Relaxed structures: Zn0.3125Cd0.6875Se/Zn0.5Mg0.5Se0.6875Te0.3125 on Zn0.375Cd0.625Se(001)

Each layer is strained to the substrate's lattice, and an alloy is one quasirandom cell.

Bulk Zn0.5Mg0.5Se0.6875Te0.3125, strained in its (001) plane (8 Mg, 11 Se, 5 Te and 8 Zn atoms), relaxed in r2SCAN+rVV10:
32
Lattice="8.4004 0 0 0 8.4004 0 0 0 11.8578" pbc="T T T"
Zn 4.21 0.057 0.736
Zn 8.399 0.136 0.792
Zn 8.394 4.082 0.805
Mg 4.231 4.17 0.77
Se 2.108 0.064 2.086
Se 6.302 0.109 2.142
Se 6.382 4.092 2.21
Se 2.043 4.182 2.153
Mg 6.424 6.311 3.528
Mg 1.943 6.352 3.519
Mg 2.066 2.1 3.631
Zn 6.337 2.084 3.636
Se 4.258 2.136 4.981
Se 8.337 2.048 5.114
Te 4.178 6.238 5.083
Se 8.393 6.352 5.181
Mg 4.23 0.138 6.522
Zn 8.363 0.022 6.554
Mg 0.07 4.176 6.623
Mg 4.113 4.02 6.699
Te 2.042 0.076 8.149
Te 6.346 0.031 8.244
Se 2.081 4.08 8.246
Te 6.3 4.18 8.329
Mg 2.22 6.194 9.683
Zn 2.072 2.127 9.773
Zn 6.22 6.333 9.796
Zn 6.328 2.079 9.873
Se 4.18 2.054 11.143
Se 0.023 2.114 11.199
Te 8.366 6.303 11.272
Se 4.248 6.366 11.255

A superlattice of the two layers (15 Cd, 12 Mg, 42 Se, 6 Te and 21 Zn atoms), relaxed in r2SCAN:
96
Lattice="8.4004 0 0 0 8.4004 0 0 0 35.8007" pbc="T T T"
Zn 8.357 0.046 0.601
Zn 8.345 4.161 0.591
Zn 4.254 0.115 0.665
Cd 4.254 4.105 0.653
Se 2.09 0.05 1.905
Se 1.969 4.186 1.986
Se 6.32 0.122 2.068
Se 6.429 4.097 2.157
Cd 2.082 6.34 3.508
Cd 2.069 2.092 3.582
Zn 6.339 2.085 3.585
Cd 6.32 6.334 3.599
Se 4.306 2.107 5.016
Se 8.297 2.091 5.082
Se 4.165 6.303 5.147
Se 0.04 6.303 5.185
Cd 0.022 0.034 6.727
Cd 4.178 0.05 6.7
Cd 0.023 4.16 6.736
Cd 4.18 4.158 6.709
Se 6.299 0.003 8.272
Se 6.295 4.205 8.297
Se 2.097 0.116 8.367
Se 2.107 4.078 8.393
Zn 2.079 2.079 9.863
Cd 6.326 2.091 9.874
Cd 2.077 6.309 9.865
Cd 6.331 6.317 9.872
Se 4.091 2.003 11.3
Se 0.111 2.109 11.39
Se 4.211 6.413 11.431
Se 8.394 6.291 11.525
Zn 0.009 0.043 12.789
Zn 4.197 0.05 12.798
Zn 0.011 4.156 12.826
Cd 4.203 4.166 12.823
Se 2.098 0 14.127
Se 6.309 0.134 14.153
Se 6.414 4.084 14.288
Se 1.994 4.217 14.267
Zn 6.328 2.065 15.714
Cd 6.33 6.354 15.687
Cd 2.093 2.059 15.774
Cd 2.062 6.36 15.812
Se 4.335 2.045 17.197
Se 8.281 2.076 17.237
Se 4.237 6.368 17.326
Se 8.35 6.314 17.398
Zn 8.348 4.136 18.633
Zn 4.254 0.045 18.658
Zn 8.346 0.056 18.662
Mg 4.235 4.169 18.667
Se 2.086 0.048 19.938
Se 2.007 4.158 19.992
Se 6.312 0.079 20.094
Se 6.381 4.122 20.116
Mg 1.947 6.325 21.382
Mg 2.04 2.079 21.504
Zn 6.343 2.098 21.548
Mg 6.432 6.302 21.488
Se 4.235 2.131 22.876
Se 8.342 2.051 23.037
Te 4.155 6.238 22.995
Se 0.024 6.348 23.097
Mg 4.224 0.14 24.444
Zn 8.37 0.018 24.492
Mg 4.097 4.018 24.61
Mg 0.072 4.181 24.553
Te 2.049 0.079 26.097
Te 6.341 0.023 26.182
Se 2.081 4.085 26.181
Te 6.288 4.177 26.253
Mg 2.232 6.193 27.636
Zn 2.074 2.134 27.73
Zn 6.325 2.081 27.819
Zn 6.222 6.322 27.755
Se 4.179 2.057 29.117
Se 0.023 2.125 29.166
Te 8.375 6.282 29.237
Se 4.247 6.355 29.225
Zn 0.008 0.13 30.606
Zn 4.2 0.051 30.58
Mg 4.228 4.166 30.624
Zn 8.395 4.077 30.678
Se 2.093 0.043 31.948
Se 6.319 0.116 31.958
Se 2.057 4.164 32.041
Se 6.366 4.092 32.082
Mg 1.942 6.331 33.42
Mg 6.463 6.338 33.36
Mg 2.081 2.073 33.525
Zn 6.326 2.062 33.506
Se 4.274 1.996 34.88
Te 4.23 6.41 34.923
Se 8.328 2.09 34.979
Se 8.369 6.315 35.07
